Relaxed structures from a DFT study of interstitial O near the interface of amorphous HfO2 on amorphous In3GaZn2O8

They can include metastable forms and reference structures, such as a clean host or a free molecule. Learned potentials proposed many of the starting structures, and made any amorphous part.

A periodic cell (Ga10Hf40In30O161Zn20, charge +1, net moment 1 μB), relaxed in r2SCAN:
261
Lattice="11 0 0 0 11 0 0 0 26.6804" pbc="T T T"
O 4.345 5.74 0.337
In 1.716 9.244 0.265
O 5.052 0.019 0.525
Ga 0.832 4.081 0.744
O 3.469 8.263 0.731
O 10.495 5.385 0.918
In 9.622 1.834 0.956
Zn 5.037 1.886 1.091
O 0.402 7.775 1.133
O 6.991 5.304 1.429
Zn 6.895 7.391 1.424
O 7.402 9.652 1.477
O 8.844 7.339 1.592
In 9.594 9.39 1.79
O 0.572 2.612 1.92
O 0.68 10.21 1.897
In 1.865 0.948 1.98
O 1.933 5.06 1.972
In 4.847 9.513 1.962
In 3.639 6.515 2.11
Zn 7.192 0.436 2.228
In 8.866 5.255 2.34
O 3.549 2.154 2.429
Ga 0.713 6.446 2.414
O 9.206 0.407 2.481
O 6.402 2.288 2.511
Zn 5.9 4.133 2.454
O 9.12 3.191 2.77
O 5.372 7.615 2.759
O 3.107 10.41 2.946
Zn 3.002 3.804 3.272
O 2.091 7.33 3.319
O 4.575 5.029 3.478
O 5.767 10.724 3.531
O 10.482 5.913 3.671
In 1.506 9.245 3.694
Zn 4.218 0.859 3.845
O 10.239 9.086 3.888
Zn 7.714 2.431 3.97
In 10.966 3.373 3.984
O 7.855 5.62 4.239
O 0.659 1.259 4.256
In 9.9 0.123 4.507
In 5.746 6.593 4.655
In 9.21 7.374 4.654
O 1.824 3.959 4.76
O 7.259 8.1 4.894
O 7.971 0.71 4.962
In 6.612 9.957 5.304
O 3.493 1.354 5.515
O 9.741 3.653 5.633
O 6.994 3.097 5.695
O 3.815 6.964 5.661
O 1.824 9.371 5.758
Ga 8.054 4.652 5.854
In 2.566 5.314 6.144
In 1.512 1.075 6.196
O 6.283 5.521 6.366
O 4.735 9.747 6.366
O 10.598 0.018 6.513
O 9.879 7.92 6.542
Ga 3.332 8.517 6.514
Zn 5.454 3.635 6.838
Ga 4.239 0.442 6.946
In 7.579 1.444 6.98
Zn 0.279 9.168 6.967
O 7.415 10.372 7.199
O 3.792 4.302 7.439
O 0.978 5.546 7.422
O 5.511 1.628 7.517
O 8.774 5.306 7.463
In 10.555 3.985 7.637
O 0.784 2.232 7.843
O 2.696 0.28 7.91
Ga 9.119 7.05 7.93
O 9.039 2.353 8.084
Zn 6.323 6.088 8.165
O 2.817 8.125 8.247
In 10.25 0.579 8.548
O 7.513 7.566 8.743
O 6.272 4.08 8.821
Zn 1.439 6.75 8.909
O 0.448 9.768 8.854
In 7.002 9.693 9.084
Zn 2.056 1.91 9.235
O 10.404 7.036 9.268
Zn 5.423 1.481 9.51
In 4.233 4.518 9.497
In 2.578 9.792 9.539
O 7.282 1.175 9.593
O 3.84 2.49 9.738
In 8.004 3.414 9.735
O 9.011 10.041 9.745
O 4.997 10.489 9.697
O 10.037 4.256 9.78
O 5.231 6.467 9.803
O 2.583 5.686 10.179
Ga 10.481 8.799 10.248
O 10.355 1.208 10.505
O 2.238 0.486 10.712
O 1.359 8.052 10.693
Ga 9.789 5.912 10.759
In 6.986 7.04 10.984
O 1.573 3.045 11.09
O 7.991 5.25 11.149
In 3.707 7.197 11.1
O 6.709 9.073 11.181
In 8.449 0.555 11.278
O 9.159 7.647 11.321
O 5.502 1.89 11.573
In 10.554 3.033 11.587
O 3.542 9.174 11.596
Ga 5.191 10.024 11.573
O 8.451 2.689 11.742
Zn 0.672 0.367 11.79
In 3.326 2.042 11.831
O 3.978 4.163 12.023
In 1.954 4.859 12.065
O 10.8 9.665 12.054
O 6.106 0.753 12.153
O 10.822 5.245 12.179
O 5.371 6.792 12.522
In 1.351 8.374 12.789
Zn 8.024 4.209 12.898
O 10.859 1.52 13.13
In 9.148 8.75 13.109
Ga 4.936 5.122 13.239
O 2.584 6.617 13.157
O 8.27 10.709 13.163
O 2.697 1.06 13.551
O 5.25 9.95 13.607
O 6.359 4.122 13.766
O 1.228 3.931 13.929
O 10.73 7.501 13.879
Zn 5.858 8.075 13.965
O 7.705 7.698 14.077
Zn 3.406 10.406 14.336
Hf 6.501 0.405 14.389
O 9.188 4.581 14.404
Hf 10.97 5.582 14.385
Zn 9.805 0.653 14.629
Hf 1.194 2.036 14.692
O 2.277 8.796 14.654
O 4.313 5.313 14.993
O 5.267 1.9 15.071
Hf 3.144 7.01 15.347
O 0.522 10.942 15.356
O 8.164 0.356 15.528
O 10.438 2.412 15.642
Zn 8.286 6.708 15.569
O 4.909 8.011 15.652
Hf 5.836 3.906 15.751
O 1.493 5.924 15.818
O 2.482 2.39 16.22
O 5.854 10.729 16.194
O 10.004 5.945 16.251
O 3.131 10.739 16.284
O 7.502 2.777 16.354
Hf 9.267 3.85 16.426
O 6.96 5.439 16.382
Hf 1.386 9.744 16.679
Hf 4.361 1.216 16.853
O 7.665 7.929 17.064
Hf 5.836 8.905 17.224
O 4.69 3.392 17.325
O 2.514 7.84 17.265
Hf 7.838 0.932 17.413
O 10.819 8.292 17.375
O 0.158 4.107 17.582
Hf 0.665 6.419 17.654
O 9.522 10.686 17.721
Hf 2.038 3.32 17.915
O 8.643 4.64 18.211
O 5.959 1.267 18.323
O 9.277 2.094 18.265
Hf 7.103 6.007 18.358
O 5.313 7.367 18.425
Hf 9.069 8.803 18.355
O 4.514 9.89 18.531
O 7.249 10.024 18.531
O 1.323 10.674 18.479
O 3.385 1.878 18.672
O 2.206 5.188 18.709
O 0.921 2.141 19.133
Hf 10.525 0.564 19.265
O 5.992 4.811 19.347
Hf 10.081 3.69 19.443
Hf 3.621 8.146 19.388
Hf 5.259 2.995 19.452
O 10.699 5.876 19.499
O 8.358 7.184 19.502
O 1.514 7.722 19.74
O 10.039 9.466 20.021
Hf 2.531 0.672 20.1
Hf 5.915 10.687 20.051
O 6.855 2.437 20.499
Hf 1.548 5.782 20.644
O 4.54 1.035 20.732
O 9.852 1.949 20.721
O 8.733 4.505 20.731
O 3.643 6.569 20.66
O 2.742 9.705 20.745
O 5.103 9.025 20.92
O 0.666 0.179 21.022
O 0.511 3.999 21.041
O 4.305 3.684 21.143
Hf 9.312 6.35 21.153
Hf 0.726 9.068 21.208
O 7.356 10.659 21.388
O 2.319 1.927 21.719
O 0.123 6.98 21.884
Hf 7.51 3.48 21.998
Hf 0.341 2.148 22.097
O 8.045 7.612 22.099
Hf 4.412 5.486 22.225
O 6.426 5.196 22.388
O 2.273 5.635 22.541
Hf 3.922 9.129 22.607
Hf 4.166 2.147 22.663
Hf 8.225 9.525 22.672
O 1.981 8.556 22.835
O 10.239 9.398 22.808
O 4.206 0.03 23.12
O 8.87 5.364 23.086
O 6.204 2.355 23.253
O 8.909 2.61 23.287
O 4.818 7.36 23.283
O 4.045 4.047 23.63
O 0.613 0.673 23.733
O 0.45 3.255 23.823
Hf 7.265 6.584 23.808
Hf 1.359 6.858 23.834
O 7.282 8.646 24.267
O 8.622 10.917 24.263
O 3.221 1.833 24.565
Hf 9.731 4.203 24.55
Hf 7.531 1.702 24.687
Hf 10.515 10.248 24.7
O 6.136 0.187 24.932
O 10.939 5.903 24.916
O 3.753 9.194 24.863
O 5.762 5.784 25.005
O 2.809 6.293 25.058
O 0.587 8.498 25.245
Hf 4.129 0.116 25.27
Hf 1.181 1.891 25.279
O 8.055 3.502 25.505
O 8.408 6.259 25.497
Hf 3.864 4.31 25.603
Hf 4.492 7.373 25.596
Hf 7.285 9.883 26.075
O 10.842 0.569 26.21
O 10.607 3.121 26.203
O 9.292 9.146 26.225
O 2.178 3.499 26.298
Zn 6.765 4.679 26.308
O 5.298 3.144 26.357
Hf 10.031 7.106 26.361
O 2.38 0.304 26.512
O 6.042 8.287 26.555
O 7.925 0.957 26.656

A periodic cell (Ga10Hf40In30O161Zn20, charge +1, net moment 1 μB), relaxed in r2SCAN:
261
Lattice="11 0 0 0 11 0 0 0 26.6804" pbc="T T T"
O 4.353 5.736 0.331
In 1.727 9.247 0.264
O 5.068 0.012 0.513
Ga 0.841 4.083 0.74
O 3.476 8.257 0.722
In 9.628 1.837 0.945
O 10.504 5.388 0.908
Zn 5.043 1.88 1.07
O 0.41 7.777 1.129
O 6.995 5.302 1.42
Zn 6.901 7.388 1.419
O 7.411 9.647 1.472
O 8.851 7.337 1.584
In 9.602 9.388 1.782
O 0.573 2.617 1.913
In 4.856 9.504 1.95
O 0.684 10.211 1.891
In 1.862 0.953 1.977
O 1.938 5.056 1.975
In 3.645 6.508 2.103
Zn 7.2 0.428 2.227
In 8.871 5.257 2.324
O 3.551 2.16 2.402
Zn 5.902 4.125 2.436
Ga 0.721 6.446 2.41
O 9.215 0.406 2.465
O 6.4 2.277 2.493
O 9.123 3.193 2.752
O 5.377 7.608 2.755
O 3.114 10.407 2.919
Zn 3.005 3.797 3.277
O 2.101 7.331 3.307
O 4.58 5.018 3.463
O 5.773 10.714 3.521
O 10.493 5.899 3.666
In 1.518 9.246 3.684
Zn 4.234 0.863 3.801
Zn 7.721 2.431 3.941
O 10.244 9.078 3.877
In 10.959 3.385 3.976
O 0.656 1.266 4.231
O 7.865 5.619 4.224
In 9.911 0.117 4.488
In 5.744 6.578 4.648
In 9.215 7.367 4.647
O 1.824 3.931 4.768
O 7.976 0.693 4.924
O 7.261 8.086 4.892
In 6.617 9.941 5.295
O 3.468 1.35 5.454
O 6.994 3.097 5.649
O 9.736 3.628 5.635
O 3.809 6.918 5.661
O 1.828 9.337 5.744
Ga 8.046 4.647 5.835
In 1.5 1.138 6.176
In 2.559 5.278 6.169
O 4.722 9.714 6.318
O 6.278 5.505 6.351
O 10.613 0.031 6.493
O 9.877 7.926 6.534
Ga 3.327 8.477 6.497
Zn 5.447 3.603 6.826
Ga 4.224 0.418 6.856
In 7.587 1.444 6.912
Zn 0.284 9.172 6.943
O 7.428 10.373 7.189
O 5.524 1.574 7.416
O 3.771 4.235 7.449
O 8.771 5.312 7.435
O 0.962 5.526 7.431
In 10.522 3.977 7.649
O 2.702 0.316 7.872
O 0.777 2.243 7.854
Ga 9.113 7.051 7.915
O 9 2.312 8.1
Zn 6.344 6.064 8.154
O 2.8 8.098 8.232
In 10.261 0.574 8.532
O 7.508 7.561 8.737
O 6.284 4.077 8.791
O 0.454 9.762 8.833
Zn 1.424 6.729 8.913
In 7.007 9.686 9.068
Zn 2.102 1.926 9.21
O 10.38 7.018 9.267
Zn 5.341 1.31 9.387
In 4.258 4.488 9.49
In 2.577 9.794 9.481
O 4.918 10.342 9.595
O 9.025 10.027 9.723
O 7.204 1.163 9.76
O 3.899 2.47 9.812
In 7.959 3.349 9.757
O 9.988 4.236 9.782
O 5.236 6.449 9.798
O 2.599 5.662 10.172
Ga 10.481 8.783 10.231
O 10.38 1.218 10.491
O 2.238 0.475 10.686
O 1.316 8.028 10.68
Ga 9.757 5.9 10.756
In 6.979 7.052 10.975
O 1.56 3.061 11.074
In 3.707 7.184 11.072
O 7.962 5.245 11.157
O 6.676 9.103 11.165
In 8.521 0.538 11.261
O 9.131 7.648 11.321
Ga 5.113 9.989 11.518
In 10.552 3.043 11.592
O 3.483 9.141 11.612
O 5.252 0.997 11.721
Zn 0.685 0.369 11.781
In 3.281 2.058 11.825
O 8.461 2.683 11.776
O 10.779 9.68 12.044
O 3.993 4.127 12.069
In 1.96 4.865 12.062
O 10.818 5.251 12.168
O 5.361 6.816 12.52
O 6.036 1.616 12.625
In 1.356 8.381 12.769
Zn 8.019 4.22 12.907
O 10.865 1.512 13.134
O 2.582 6.616 13.15
In 9.137 8.772 13.1
O 8.155 10.721 13.108
Ga 4.929 5.148 13.261
O 5.276 10.055 13.533
O 2.691 1.084 13.552
O 6.372 4.194 13.809
O 1.23 3.947 13.924
O 10.727 7.522 13.864
Zn 5.853 8.143 13.926
O 7.697 7.757 14.098
Zn 3.414 10.433 14.325
Hf 6.538 0.423 14.417
O 9.193 4.605 14.404
Hf 10.972 5.607 14.377
O 2.288 8.818 14.63
Zn 9.845 0.7 14.674
Hf 1.213 2.063 14.698
O 4.311 5.339 15.018
O 5.269 1.925 15.146
Hf 3.151 7.04 15.344
O 0.553 10.974 15.375
O 8.217 0.334 15.53
O 10.45 2.442 15.641
Zn 8.279 6.723 15.563
O 4.918 8.066 15.619
Hf 5.831 3.917 15.775
O 1.495 5.954 15.805
O 2.493 2.399 16.23
O 10.008 5.967 16.248
O 5.886 10.747 16.216
O 7.517 2.776 16.342
O 3.158 10.739 16.277
Hf 9.27 3.875 16.425
O 6.982 5.442 16.397
Hf 1.406 9.759 16.688
Hf 4.37 1.217 16.881
O 7.676 7.938 17.069
Hf 5.85 8.915 17.219
O 2.531 7.861 17.255
Hf 7.857 0.938 17.415
O 4.68 3.428 17.36
O 10.836 8.307 17.375
O 0.176 4.126 17.577
Hf 0.673 6.429 17.648
O 9.541 10.698 17.726
Hf 2.063 3.337 17.922
O 8.658 4.651 18.215
O 5.979 1.285 18.334
O 9.288 2.104 18.266
Hf 7.118 6.02 18.367
O 5.32 7.376 18.413
Hf 9.085 8.814 18.356
O 4.53 9.906 18.529
O 7.266 10.035 18.533
O 1.344 10.687 18.484
O 3.397 1.888 18.686
O 2.218 5.212 18.703
O 0.933 2.157 19.13
Hf 10.542 0.578 19.268
Hf 10.1 3.701 19.44
O 6.014 4.829 19.369
Hf 3.637 8.161 19.389
Hf 5.275 3.013 19.462
O 10.713 5.89 19.497
O 8.375 7.197 19.505
O 1.53 7.738 19.738
O 10.054 9.477 20.022
Hf 2.546 0.682 20.111
Hf 5.931 10.701 20.051
O 6.871 2.45 20.506
Hf 1.563 5.797 20.64
O 4.557 1.045 20.738
O 9.868 1.961 20.72
O 8.752 4.513 20.73
O 3.658 6.583 20.658
O 2.758 9.715 20.748
O 5.118 9.034 20.915
O 0.679 0.19 21.024
O 0.528 4.012 21.038
O 4.309 3.694 21.142
Hf 9.328 6.357 21.154
Hf 0.739 9.079 21.209
O 7.371 10.668 21.388
O 2.332 1.938 21.724
O 0.137 6.989 21.882
Hf 7.53 3.493 22.001
Hf 0.353 2.161 22.1
O 8.058 7.617 22.099
Hf 4.425 5.497 22.222
O 6.438 5.204 22.387
O 2.288 5.646 22.536
Hf 3.935 9.135 22.605
Hf 4.181 2.157 22.664
Hf 8.238 9.53 22.67
O 1.995 8.564 22.834
O 10.252 9.403 22.806
O 4.213 0.037 23.118
O 8.88 5.367 23.083
O 6.218 2.366 23.251
O 8.927 2.615 23.287
O 4.832 7.366 23.279
O 4.056 4.056 23.626
O 0.623 0.681 23.73
O 0.466 3.265 23.822
Hf 7.276 6.59 23.806
Hf 1.371 6.866 23.831
O 7.291 8.652 24.264
O 8.634 10.922 24.258
Hf 9.744 4.208 24.55
O 3.235 1.843 24.566
Hf 7.542 1.705 24.682
Hf 10.527 10.254 24.699
O 6.147 0.19 24.921
O 10.949 5.91 24.909
O 3.767 9.196 24.857
O 5.773 5.789 25
O 2.819 6.296 25.053
O 0.599 8.503 25.243
Hf 4.139 0.119 25.264
Hf 1.193 1.895 25.278
O 8.068 3.504 25.503
O 8.419 6.26 25.492
Hf 3.872 4.309 25.598
Hf 4.501 7.373 25.591
Hf 7.291 9.886 26.071
O 10.853 0.573 26.208
O 10.617 3.123 26.196
O 9.3 9.149 26.218
O 5.311 3.143 26.344
O 2.187 3.504 26.296
Zn 6.773 4.678 26.299
Hf 10.042 7.111 26.354
O 2.39 0.306 26.504
O 7.932 0.957 26.648
O 6.05 8.287 26.552

A periodic cell (Ga10Hf40In30O161Zn20, charge +1, net moment 1 μB), relaxed in r2SCAN:
261
Lattice="11 0 0 0 11 0 0 0 26.6804" pbc="T T T"
O 4.342 5.758 0.331
In 1.726 9.261 0.268
O 5.093 10.998 0.506
Ga 0.83 4.09 0.744
O 3.473 8.267 0.731
O 10.504 5.398 0.9
In 9.623 1.834 0.957
Zn 5.098 1.865 1.084
O 0.403 7.788 1.125
O 7.008 5.292 1.423
Zn 6.907 7.381 1.424
O 7.424 9.666 1.487
O 8.852 7.339 1.581
In 9.62 9.383 1.799
O 0.587 2.614 1.906
O 0.707 10.213 1.905
In 1.885 0.955 1.998
O 1.943 5.051 1.979
In 4.876 9.5 1.962
In 3.666 6.504 2.126
Zn 7.236 0.403 2.334
In 8.888 5.252 2.333
O 3.586 2.152 2.405
Ga 0.738 6.457 2.402
O 9.248 0.4 2.478
O 6.432 2.254 2.532
Zn 5.944 4.1 2.457
O 9.148 3.186 2.753
O 5.397 7.601 2.761
O 3.143 10.409 2.926
Zn 3.04 3.791 3.273
O 2.119 7.333 3.296
O 4.614 5.005 3.46
O 5.795 10.687 3.554
O 10.517 5.899 3.657
In 1.555 9.246 3.699
Zn 4.269 0.86 3.816
O 10.281 9.068 3.888
Zn 7.776 2.426 3.981
In 0.014 3.374 3.965
O 0.722 1.254 4.234
O 7.9 5.583 4.234
In 9.971 0.11 4.504
In 5.802 6.548 4.654
In 9.263 7.349 4.671
O 1.879 3.91 4.78
O 8.029 0.663 4.94
O 7.311 8.066 4.852
In 6.668 9.909 5.317
O 3.54 1.33 5.484
O 9.811 3.619 5.621
O 3.869 6.878 5.646
O 7.08 3.058 5.698
O 1.897 9.277 5.751
Ga 8.105 4.623 5.858
In 1.581 1.139 6.197
In 2.652 5.232 6.191
O 4.779 9.675 6.326
O 6.343 5.486 6.366
Ga 3.397 8.429 6.506
O 10.716 10.995 6.488
O 9.934 7.891 6.554
Ga 4.295 0.379 6.886
Zn 5.526 3.542 6.859
Zn 0.365 9.116 6.95
In 7.656 1.373 6.97
O 7.51 10.293 7.196
O 5.601 1.524 7.43
O 8.857 5.269 7.445
O 3.857 4.196 7.483
O 1.06 5.495 7.451
In 10.627 3.939 7.626
O 2.774 0.27 7.893
O 0.904 2.222 7.896
Ga 9.195 7.003 7.945
O 9.133 2.271 8.066
Zn 6.411 6.029 8.174
O 2.91 8.028 8.246
In 10.373 0.513 8.514
O 6.382 4.044 8.786
O 7.588 7.497 8.771
O 0.565 9.696 8.83
Zn 1.534 6.661 8.955
In 7.076 9.613 9.091
Zn 2.226 1.858 9.291
O 10.474 6.965 9.283
Zn 5.465 1.215 9.446
In 4.358 4.42 9.523
In 2.708 9.734 9.493
O 5.016 10.267 9.593
O 7.345 1.083 9.659
In 8.064 3.298 9.7
O 9.118 9.943 9.703
O 10.098 4.215 9.754
O 5.332 6.377 9.85
O 4.059 2.405 9.862
O 2.707 5.58 10.248
Ga 10.579 8.731 10.212
O 10.542 1.092 10.466
O 2.4 0.389 10.727
O 1.432 7.959 10.671
Ga 9.843 5.836 10.781
In 7.061 6.994 11.033
In 3.809 7.146 11.101
In 8.608 0.471 11.207
O 1.756 2.915 11.159
O 8.043 5.168 11.224
O 6.742 9.049 11.221
O 9.212 7.577 11.318
In 10.714 2.957 11.455
O 8.648 2.595 11.626
Ga 5.211 10.055 11.583
O 3.613 9.083 11.669
Zn 0.827 0.294 11.792
In 3.627 1.877 11.89
O 10.871 9.61 12.042
O 5.473 0.833 12.108
In 2.077 4.73 12.126
O 4.105 4.019 12.173
O 10.912 5.145 12.18
O 5.452 6.72 12.592
In 1.379 8.253 12.748
Zn 8.168 4.006 12.861
O 10.902 1.481 13.099
In 9.174 8.726 13.063
O 8.307 10.713 13.1
O 2.651 6.532 13.202
O 6.545 2.717 13.289
Ga 4.941 5.11 13.329
O 2.714 0.97 13.579
O 5.31 9.968 13.701
O 10.74 7.395 13.833
O 1.279 3.854 13.989
O 6.384 4.014 13.998
O 7.739 7.678 14.049
Zn 5.904 8.134 13.97
Hf 6.311 0.734 14.209
Zn 3.457 10.282 14.307
Zn 9.692 0.616 14.434
O 9.233 4.377 14.418
Hf 10.981 5.487 14.38
Hf 1.259 1.913 14.626
O 2.203 8.768 14.633
O 4.341 5.333 15.067
O 8.019 0.724 15.347
O 5.049 2.036 15.299
O 0.405 0.012 15.386
Hf 3.102 7.038 15.364
O 10.336 2.484 15.547
Zn 8.271 6.795 15.601
O 4.867 8.04 15.645
O 1.47 5.901 15.821
Hf 5.629 3.948 16.044
O 9.939 5.946 16.2
O 3.089 10.639 16.248
O 5.881 10.867 16.218
O 2.351 2.266 16.291
O 6.935 5.487 16.39
Hf 9.123 3.917 16.521
O 7.324 2.903 16.569
Hf 1.297 9.749 16.681
Hf 4.224 1.109 16.95
O 7.599 8.01 17.048
O 2.424 7.868 17.247
Hf 5.769 9.013 17.182
Hf 7.705 0.962 17.302
O 10.739 8.317 17.358
O 4.339 3.578 17.491
O 0.121 4.146 17.555
Hf 0.609 6.429 17.636
O 9.411 10.754 17.653
Hf 2.051 3.361 17.914
O 9.28 2.188 18.118
O 8.624 4.778 18.254
O 5.881 1.343 18.359
Hf 7.04 6.122 18.358
O 5.272 7.471 18.427
Hf 9.003 8.875 18.355
O 1.25 10.717 18.445
O 4.441 10.005 18.493
O 7.175 10.078 18.54
O 3.322 1.864 18.719
O 2.127 5.26 18.713
O 0.889 2.203 19.138
Hf 10.469 0.635 19.197
O 5.957 4.833 19.253
Hf 10.067 3.748 19.436
Hf 3.586 8.223 19.415
Hf 5.181 3.038 19.505
O 10.662 5.93 19.5
O 8.313 7.264 19.511
O 1.481 7.793 19.76
O 9.996 9.554 19.983
Hf 5.873 10.766 20.057
Hf 2.458 0.735 20.161
O 6.8 2.505 20.526
O 9.782 2 20.648
Hf 1.508 5.843 20.642
O 8.703 4.543 20.73
O 3.615 6.63 20.66
O 4.49 1.099 20.774
O 2.681 9.776 20.76
O 5.031 9.09 20.888
O 0.581 0.245 21.004
O 0.456 4.045 21.05
O 4.234 3.75 21.155
Hf 9.274 6.388 21.151
Hf 0.667 9.126 21.209
O 7.289 10.695 21.412
O 2.253 1.976 21.77
O 0.08 7.028 21.879
Hf 7.492 3.533 22.015
Hf 0.246 2.188 22.098
O 8.013 7.647 22.106
Hf 4.372 5.55 22.249
O 6.389 5.243 22.373
O 2.24 5.682 22.537
Hf 3.878 9.173 22.618
Hf 4.131 2.195 22.684
Hf 8.182 9.561 22.685
O 1.941 8.605 22.833
O 10.2 9.429 22.797
O 4.171 0.068 23.131
O 8.838 5.385 23.083
O 6.184 2.4 23.26
O 8.932 2.625 23.251
O 4.789 7.411 23.273
O 4.022 4.093 23.64
O 0.574 0.705 23.725
O 0.442 3.286 23.821
Hf 7.25 6.616 23.816
Hf 1.34 6.901 23.844
O 7.256 8.676 24.28
O 8.613 10.944 24.256
Hf 9.729 4.229 24.547
O 3.214 1.87 24.581
Hf 7.526 1.719 24.673
Hf 10.499 10.267 24.703
O 6.129 0.216 24.915
O 10.919 5.933 24.902
O 3.736 9.223 24.867
O 5.745 5.816 24.996
O 2.795 6.333 25.056
O 0.577 8.523 25.245
Hf 4.124 0.143 25.276
Hf 1.168 1.911 25.272
O 8.032 3.535 25.456
O 8.393 6.286 25.497
Hf 3.858 4.327 25.616
Hf 4.479 7.403 25.61
Hf 7.266 9.922 26.1
O 10.849 0.575 26.21
O 10.586 3.129 26.196
O 9.277 9.167 26.221
O 2.158 3.529 26.28
Zn 6.756 4.699 26.297
O 5.292 3.159 26.367
Hf 10.019 7.13 26.361
O 2.388 0.326 26.515
O 7.928 0.988 26.632
O 6.04 8.302 26.575
